Relaxed structures: amorphous Zr83La17 oxynitride with 5% N

A learned potential made each cell by melting and quenching, and DFT then relaxed it at 0 K.

A cell of the glass, with its volume free (La6N4O63Zr30), relaxed in r2SCAN+rVV10:
103
Lattice="11.1062 0 0 0 11.1062 0 0 0 11.1062" pbc="T T T"
O 2.729 0.188 0.248
Zr 4.697 5.058 0.311
Zr 3.969 8.229 0.29
Zr 2.629 2.37 0.371
O 4.76 2.782 0.497
O 8.902 9.59 0.481
Zr 9.621 6.343 0.761
La 10.926 10.83 1.061
O 5.023 9.68 1.232
O 9.284 1.368 1.29
O 0.16 5.158 1.326
N 0.843 2.108 1.377
Zr 10.207 3.175 1.546
O 2.994 4.453 1.631
Zr 1.879 6.148 1.641
O 2.399 8.826 1.554
O 6.117 4.637 1.659
O 4.142 6.735 1.821
La 7.345 11.008 1.8
O 8.361 6.749 2.233
Zr 3.512 10.692 2.15
O 3.204 1.583 2.351
O 11.032 7.608 2.463
O 8.757 3.859 2.813
O 1.476 10.81 2.907
La 4.655 3.172 3.114
Zr 7.326 5.188 3.203
O 5.591 0.76 3.429
O 8.445 9.549 3.413
Zr 1.404 1.887 3.512
O 11.013 3.358 3.607
O 2.196 6.747 3.595
Zr 1.382 8.754 3.563
Zr 9.416 7.81 3.844
O 3.601 9.359 3.849
Zr 4.353 7.157 3.871
O 8.281 1.084 3.99
O 5.397 5.441 4.036
O 2.538 3.415 4.191
N 10.85 9.393 4.524
O 7.111 3.507 4.602
O 5.982 8.093 4.604
Zr 9.206 2.997 4.738
O 8.482 6.069 4.669
O 10.769 1.291 4.975
Zr 9.268 10.635 5.012
O 2.397 0.861 5.25
Zr 6.519 1.295 5.19
La 1.291 4.985 5.323
O 4.943 2.693 5.546
O 10.954 6.834 5.554
O 3.662 6.414 5.708
Zr 3.477 10.231 5.707
O 2.004 8.751 5.794
N 8.897 8.411 5.937
O 10.006 4.312 6.142
O 4.971 0.344 6.327
Zr 6.919 8.546 6.311
O 7.449 10.696 6.291
O 8.197 2.031 6.4
La 5.465 4.885 6.371
Zr 9.176 6.195 6.605
Zr 0.003 8.713 6.61
Zr 0.66 1.099 6.738
O 1.679 2.897 6.862
O 7.08 6.537 6.91
O 4.628 8.996 6.932
Zr 3.717 1.962 6.951
N 10.373 10.667 7.048
Zr 3.325 7.463 7.418
O 2.434 0.087 7.535
O 3.853 3.822 7.691
O 1.903 5.874 7.762
Zr 8.854 0.845 7.921
O 10.491 2.104 8.169
O 4.808 6.488 8.201
O 10.19 7.492 8.156
O 1.587 8.475 8.336
O 8.448 5.186 8.364
O 5.03 1.58 8.619
O 7.09 8.447 8.599
Zr 2.013 3.903 8.679
La 5.742 10.389 8.96
Zr 6.726 6.417 9.142
O 8.028 2.341 9.247
Zr 9.501 3.761 9.153
O 8.205 10.592 9.161
O 0.214 4.806 9.323
Zr 0.789 6.872 9.331
O 2.03 1.865 9.482
Zr 2.067 10.665 9.506
O 3.7 9.343 9.675
O 6.056 4.526 9.845
Zr 9.028 8.828 9.792
O 0.208 10.316 9.971
Zr 6.085 2.414 10.075
O 3.047 4.167 10.304
O 8.236 6.999 10.452
O 5.387 6.932 10.698
O 6.353 0.603 10.837
O 2.326 6.82 10.81
O 10.7 7.637 10.767
O 9.264 4.311 11.101

A cell of the glass, with its volume free (La6N2O62Zr28), relaxed in r2SCAN+rVV10:
98
Lattice="10.9833 0 0 0 10.9833 0 0 0 10.9833" pbc="T T T"
O 1.319 4.351 0.062
O 9.8 3.841 0.411
Zr 1.221 7.771 0.384
O 0.611 1.693 0.672
O 5.128 8.748 0.822
O 6.869 2.629 0.951
O 3.277 10.914 1.091
O 8.715 0.738 1.154
O 10.21 7.675 1.172
La 4.45 1.907 1.296
O 1.132 9.692 1.422
O 8.12 5.823 1.499
O 5.149 6.095 1.549
Zr 6.575 4.604 1.566
Zr 0.16 3.518 1.807
Zr 3.231 5.369 1.753
O 1.846 6.824 2.119
La 9.989 10.036 2.23
O 2.183 3.564 2.324
O 6.265 0.335 2.372
O 7.816 8.622 2.437
Zr 5.978 9.406 2.609
Zr 9.089 7.013 2.706
Zr 7.872 1.681 2.763
O 5.064 3.643 2.917
O 10.507 5.24 3.023
Zr 2.511 10.565 2.96
O 7.678 3.782 3.271
O 3.332 1.322 3.358
O 10.025 2.607 3.39
O 3.273 5.372 3.772
O 3.904 9.285 3.786
O 0.688 10.953 3.756
O 10.295 8.203 3.979
O 8.923 0.274 4.051
Zr 2.865 3.239 4.273
Zr 9.447 4.35 4.55
La 1.599 6.823 4.453
O 6.385 9.557 4.617
O 6.777 1.628 4.655
Zr 6.027 3.502 4.733
O 8.331 6.407 4.73
Zr 10.721 1.18 5.15
O 1.564 2.073 5.276
O 4.337 2.882 5.607
O 5.532 5.316 5.633
O 10.564 5.842 5.73
Zr 7.486 10.976 5.699
O 7.818 3.984 5.845
O 2.122 4.597 5.814
Zr 9.745 7.917 5.926
Zr 4.727 9.084 5.863
O 10.342 3.237 6.04
O 3.48 7.367 6.127
O 0.595 8.144 6.415
Zr 7.231 6.047 6.514
O 0.292 0.091 6.701
O 8.826 1.244 6.716
O 6.167 7.757 6.71
O 8.787 9.594 6.734
Zr 3.844 5.407 6.793
O 3.32 10.12 6.794
O 6.12 10.364 7.048
Zr 0.476 4.691 7.179
La 2.665 1.421 7.399
O 8.593 7.191 7.598
Zr 8.508 3.111 7.712
O 2.03 5.921 7.954
O 3.94 3.579 8.141
O 7.23 4.773 8.091
La 2.109 8.309 8.052
Zr 10.005 0.006 8.313
Zr 7.156 8.835 8.254
O 1.492 3.455 8.529
N 9.938 4.32 8.565
N 4.663 5.889 8.74
O 6.884 2.38 8.873
O 0.696 1.16 8.993
O 5.092 8.712 9.066
Zr 5.646 4.004 9.22
O 8.09 10.436 9.25
O 9.303 1.771 9.31
O 3.14 0.572 9.566
Zr 2.732 4.827 9.614
O 10.933 9.856 9.715
O 0.387 6.998 9.772
Zr 0.006 2.957 9.873
O 7.258 7.654 9.914
La 9.14 6.153 10.144
O 2.455 9.105 10.251
Zr 7.598 1.11 10.417
Zr 4.37 10.045 10.368
Zr 5.369 6.971 10.458
Zr 1.425 0.045 10.612
O 5.71 0.518 10.619
O 6.593 5.19 10.581
O 4.198 3.923 10.933
O 3.067 6.525 10.855

A cell of the glass, with its volume free (La6N4O61Zr29), relaxed in r2SCAN+rVV10:
100
Lattice="10.9556 0 0 0 10.9556 0 0 0 10.9556" pbc="T T T"
Zr 1.625 3.283 0.018
O 8.111 10.891 0
O 3.051 6.87 0.128
Zr 9.439 4.598 0.164
O 6.175 6.905 0.183
O 5.024 1.336 0.399
O 7.761 2.865 0.39
O 0.571 8.274 0.437
O 3.265 9.828 0.436
O 0.483 5.273 0.629
O 5.789 9.447 0.718
Zr 9.479 1.45 0.765
O 8.797 8.384 0.914
Zr 1.469 10.524 1.148
O 8.452 5.565 1.628
O 9.821 3.262 1.746
O 5.794 4.338 1.677
Zr 4.656 10.858 1.814
Zr 7.694 9.81 1.943
N 1.982 3.368 2.023
Zr 6.559 6.217 1.983
O 0.156 1.072 2.093
La 2.804 5.717 2.304
O 2.787 0.621 2.365
O 8.528 0.767 2.456
La 10.235 7.403 2.55
O 0.823 9.586 2.853
La 7.601 3.116 3.046
O 7.162 7.909 2.975
O 5.192 1.759 3.116
O 4.865 6.667 3.227
N 6.185 10.392 3.229
Zr 0.173 3.362 3.34
O 9.237 9.374 3.277
Zr 3.236 2.4 3.426
O 3.855 9.316 3.362
Zr 10.337 0.001 3.749
O 0.853 5.225 3.743
O 1.862 7.396 3.823
O 3.985 4.223 3.854
O 9.414 4.369 4.037
Zr 5.595 8.511 4.082
O 6.935 5.188 4.34
O 9.978 1.955 4.417
Zr 2.181 9.272 4.462
O 1.631 2.693 4.721
Zr 5.72 0.68 4.836
O 9.733 7.067 4.914
Zr 4.989 5.396 5.125
O 1.06 10.884 5.107
O 7.207 1.924 5.232
O 3.746 1.105 5.287
Zr 8.673 5.447 5.487
Zr 1.209 6.212 5.468
O 9.274 10.649 5.685
O 5.438 7.299 5.811
O 6.085 9.798 5.752
O 3.03 5.612 6.044
O 0.936 8.233 6.106
Zr 9.091 1.611 6.205
O 3.374 9.086 6.247
Zr 1.925 1.496 6.326
O 8.683 3.729 6.711
O 10.782 5.348 6.687
La 9.517 8.582 6.746
O 5.567 4.308 6.76
N 10.936 2.101 7.294
O 8.011 6.548 7.263
Zr 5.137 8.779 7.286
O 2.928 2.471 7.767
Zr 1.986 8.8 7.805
O 8.002 1.611 8.008
Zr 6.973 3.514 8.014
O 1.732 10.909 7.965
Zr 10.435 3.931 8.13
La 3.615 4.757 8.315
O 5.849 10.448 8.311
O 2.38 6.938 8.498
O 9.65 10.555 8.572
O 5.558 7.42 8.756
O 0.197 8.306 8.765
O 3.724 9.218 8.877
O 5.734 2.281 9.009
O 8.06 8.677 8.989
Zr 7.612 10.882 9.031
Zr 0.234 0.923 9.061
O 8.602 4.505 9.151
O 1.186 4.668 9.178
Zr 7.484 6.588 9.201
La 3.897 0.784 9.271
O 6.138 4.788 9.442
N 10.501 2.683 10.107
O 9.613 6.592 10.079
Zr 1.059 6.702 10.095
Zr 9.782 8.928 10.258
O 1.857 1.246 10.512
O 3.58 3.671 10.48
Zr 4.548 8.184 10.56
Zr 5.687 3.228 10.939
O 10.707 10.758 10.874

A cell of the glass, with its volume free (La5N3O61Zr29), relaxed in r2SCAN+rVV10:
98
Lattice="10.8504 0 0 0 10.8504 0 0 0 10.8504" pbc="T T T"
O 5.812 3.374 0.213
O 6.069 6.596 0.265
Zr 7.433 0.026 0.4
O 0.296 3.018 0.648
O 3.714 5.275 0.634
O 1.126 5.85 0.691
O 3.749 7.752 0.825
O 9.821 9.791 0.873
Zr 2.052 3.967 0.967
Zr 7.919 5.597 1.004
O 5.243 0.606 1.176
O 8.27 3.698 1.191
Zr 1.007 10.056 1.245
Zr 4.965 9.314 1.377
O 3.455 2.491 1.471
O 7.063 9.314 1.666
O 3.038 10.029 1.912
O 7.991 1.031 2.171
Zr 4.688 6.254 2.242
O 9.386 6.081 2.371
O 0.98 0.817 2.573
La 9.795 2.551 2.564
La 6.259 2.994 2.633
O 6.659 5.508 2.581
Zr 0.618 6.362 2.649
O 0.632 8.426 2.729
Zr 3.487 0.981 2.819
O 1.307 4.256 2.85
O 4.978 8.092 3.025
La 8.949 9.208 3.193
O 4.423 4.469 3.274
O 2.701 6.4 3.301
O 5.174 0.791 3.869
O 8.165 3.542 4.075
N 2.767 2.337 4.427
O 7.995 7.466 4.37
La 3.024 8.463 4.406
O 9.902 0.07 4.504
Zr 2.854 4.365 4.46
Zr 8.564 5.525 4.457
O 10.721 5.893 4.539
O 2.791 10.729 4.524
Zr 0.973 1.046 4.657
O 10.702 2.686 5.006
O 5.563 2.783 5.374
La 7.479 1.288 5.496
O 6.898 5.672 5.742
O 4.882 7.704 5.731
Zr 4.094 1.077 5.76
O 10.382 8.275 5.859
O 7.881 9.681 5.855
Zr 6.905 7.821 6.111
O 2.188 7.18 6.238
O 0.954 0.029 6.384
N 3.747 4.805 6.397
Zr 0.311 6.571 6.465
Zr 9.863 10.088 6.535
O 9.376 5.182 6.595
Zr 5.781 4.249 6.662
O 5.792 0.57 6.861
Zr 10.112 3.135 6.943
O 0.998 4.469 6.945
O 9.267 1.215 7.01
O 3.474 10.271 7.092
O 3.1 1.906 7.33
O 7.522 3.138 7.31
Zr 3.893 7.009 7.399
O 8.018 7.291 7.817
O 5.871 8.638 7.843
Zr 2.626 3.787 7.898
Zr 1.86 0.231 8.248
O 0.773 2.075 8.164
O 5.594 6.16 8.293
O 10.749 9.822 8.415
Zr 5.069 10.374 8.42
O 5.154 3.45 8.593
Zr 9.073 5.639 8.639
O 10.737 6.848 8.561
O 3.215 8.209 8.868
N 9.572 3.638 8.976
O 3.115 5.603 8.978
Zr 7.472 2.862 9.324
Zr 6.838 7.84 9.502
O 3.543 0.337 9.56
O 6.219 1.075 9.617
O 7.36 4.918 9.697
O 8.133 9.464 9.713
Zr 10.575 2.011 9.923
Zr 5.102 5.021 9.933
Zr 10.03 8.635 9.876
O 2.786 3.153 9.952
O 8.704 1.408 10.287
O 5.651 9.373 10.29
O 1.027 0.413 10.359
O 8.765 6.968 10.387
Zr 2.467 7.066 10.37
Zr 4.406 1.914 10.505
O 1.05 8.49 10.717

A cell of the glass, with its volume free (La7N3O62Zr28), relaxed in r2SCAN+rVV10:
100
Lattice="11.0827 0 0 0 11.0827 0 0 0 11.0827" pbc="T T T"
Zr 9.41 1.623 0.227
O 4.832 9.128 0.242
O 7.342 1.222 0.421
O 1.466 10.065 0.373
O 5.933 3.469 0.478
Zr 7.344 5.112 0.584
Zr 5.889 10.777 0.599
O 9.601 10.688 0.85
Zr 4.14 2.672 1.06
O 2.88 4.405 1.069
Zr 10.432 6.068 1.247
O 10.511 8.139 1.288
O 2.122 1.732 1.378
O 2.735 7.544 1.46
O 11.072 3.967 1.581
O 6.034 5.898 1.812
O 4.877 0.965 1.991
O 9.236 2.084 2.233
O 8.825 5.112 2.191
O 7.718 8.17 2.245
Zr 2.917 5.759 2.512
O 6.831 10.622 2.454
Zr 8.724 9.823 2.611
La 6.918 2.062 2.695
O 0.876 6.264 2.697
O 4.629 3.478 2.896
La 1.158 8.69 2.964
O 2.663 10.41 3.006
Zr 1.621 1.061 3.234
Zr 9.949 3.642 3.317
Zr 6.443 7.108 3.344
O 0.048 10.893 3.478
O 4.324 6.81 3.703
O 0.531 2.737 4.145
O 9.711 8.802 4.11
La 4.632 10.627 4.079
O 8.475 0.165 4.4
N 2.633 4.856 4.45
O 3.144 1.414 4.457
O 8.173 3.107 4.58
O 6.095 8.746 4.661
Zr 4.07 3.205 4.788
O 7.561 6.243 4.764
O 5.848 1.529 4.864
O 10.308 4.922 5.002
O 2.404 8.302 5.155
Zr 10.274 10.493 5.321
Zr 3.297 6.604 5.507
Zr 1.007 4.132 5.677
O 5.428 4.36 5.713
Zr 7.579 1.277 5.901
Zr 7.34 4.527 5.883
La 9.739 7.084 5.879
O 0.764 0.328 6.284
O 2.68 3.145 6.42
O 10.982 8.919 6.375
Zr 6.202 8.65 6.64
O 4.918 6.912 6.722
O 1.58 6.01 6.755
O 9.314 0.44 6.875
O 4.425 9.766 6.859
O 6.791 10.778 7.088
O 7.647 2.895 7.232
O 10.883 3.071 7.187
O 8.25 8.575 7.215
La 1.867 9.607 7.256
O 8.003 5.663 7.451
O 4.792 1.6 8.004
Zr 11.024 1.235 8.082
Zr 3.21 2.977 8.311
O 10.254 6.474 8.31
O 2.014 1.103 8.456
Zr 8.438 10.419 8.512
O 4.751 4.227 8.592
Zr 4.888 10.823 8.567
La 9.624 4.226 8.725
Zr 5.015 6.233 8.697
O 6.239 7.979 8.663
Zr 1.273 6.283 8.847
O 1.57 4.231 8.946
O 10.703 10.424 8.906
Zr 8.16 7.14 9.052
O 8.894 1.266 9.222
O 3.111 10.061 9.346
N 3.267 6.873 9.418
La 6.593 2.458 9.485
O 6.633 10.752 9.607
O 1.007 8.163 9.682
O 6.68 5.744 9.845
O 8.81 8.9 9.859
N 0.242 1.914 10.31
O 2.999 2.685 10.351
Zr 2.202 0.66 10.491
O 4.464 0.812 10.604
O 8.552 3.521 10.694
O 0.391 5.536 10.658
Zr 10.715 9.318 10.7
O 8.904 6.296 10.824
Zr 3.009 8.442 10.777
Zr 1.243 3.655 11.055

A cell of the glass, with its volume free (La6N4O63Zr30), relaxed in r2SCAN+rVV10:
103
Lattice="11.0635 0 0 0 11.0635 0 0 0 11.0635" pbc="T T T"
Zr 6.986 7.507 0.117
O 7.443 1.373 0.234
Zr 5.333 4.5 0.208
La 11.021 6.383 0.159
O 9.038 7.726 0.203
O 7.475 5.466 0.382
Zr 3.543 1.115 0.721
O 10.117 2.731 0.904
O 0.049 8.729 1.01
O 5.432 9.109 1.134
Zr 1.086 3.246 1.184
Zr 6.974 10.735 1.339
O 4.715 6.03 1.512
O 9.102 10.415 1.536
O 2.911 8.326 1.724
O 1.512 5.449 1.819
O 5.379 1.016 1.948
O 3.011 2.724 1.897
Zr 1.399 9.922 1.857
O 0.953 0.835 1.982
O 6.161 3.933 1.993
O 7.379 7.273 2.177
O 9.826 5.794 2.317
O 3.299 10.769 2.345
Zr 7.814 5.283 2.405
Zr 3.164 6.503 2.54
La 9.349 8.354 2.879
La 9.93 1.473 2.99
O 7.702 0.789 3.117
Zr 6.485 2.34 3.114
O 0.457 3.363 3.128
Zr 4.717 9.492 3.206
O 6.714 9.605 3.237
O 8.371 3.372 3.357
O 0.659 9.447 3.637
La 2.648 1.463 3.919
Zr 0.223 5.255 3.866
O 4.497 7.622 4.005
O 2.075 5.974 4.324
O 7.197 5.556 4.425
O 10.014 6.833 4.717
O 4.733 10.806 4.756
O 0.408 1.205 4.893
O 6.122 2.473 5.043
O 9.421 9.54 5.035
Zr 5.768 6.614 5.294
La 7.115 10.669 5.312
O 4.473 5.091 5.366
Zr 0.364 10.198 5.482
La 8.421 3.652 5.744
O 2.337 10.649 5.7
N 2.874 2.843 5.802
N 0.211 4.404 5.79
O 8.72 1.229 5.908
O 7.302 8.052 5.998
Zr 2.448 5.006 6.181
Zr 9.348 7.731 6.305
Zr 0.914 2.292 6.637
Zr 4.9 3.331 6.569
O 0.17 8.537 6.71
Zr 3.731 -0.001 7.078
O 6.737 4.234 7.227
O 9.01 5.737 7.189
O 2.583 6.806 7.302
O 5.454 6.978 7.322
O 5.491 10.091 7.289
O 0.197 0.258 7.351
O 10.154 2.72 7.711
O 8.418 9.76 7.683
Zr 9.255 0.567 7.767
O 4.972 1.618 7.775
O 1.449 4.034 7.869
N 3.897 4.48 7.948
Zr 6.625 8.592 8.033
Zr 10.638 4.778 8.07
O 2.256 1.524 8.169
Zr 1.394 8.147 8.337
O 2.681 9.912 8.396
O 7.767 1.545 8.659
Zr 4.049 6.362 8.817
O 0.147 6.592 8.843
Zr 7.489 5.205 8.87
O 7.78 7.249 9.073
Zr 1.105 0.255 9.397
Zr 2.646 3.502 9.434
O 0.209 9.369 9.5
Zr 5.984 1.577 9.585
O 9.253 4.406 9.584
O 5.288 8.306 9.624
N 10.112 0.659 9.869
O 5.786 5.92 9.862
O 2.697 7.635 9.935
O 6.756 3.485 9.958
Zr 8.97 2.397 10.366
O 0.888 4.259 10.426
O 4.846 0.037 10.466
O 3.46 5.044 10.45
O 4.439 2.635 10.568
O 7.508 9.649 10.633
O 1.869 1.896 10.691
Zr 3.898 9.125 10.791
Zr 9.592 9.67 10.75
O 2.312 10.488 11.01
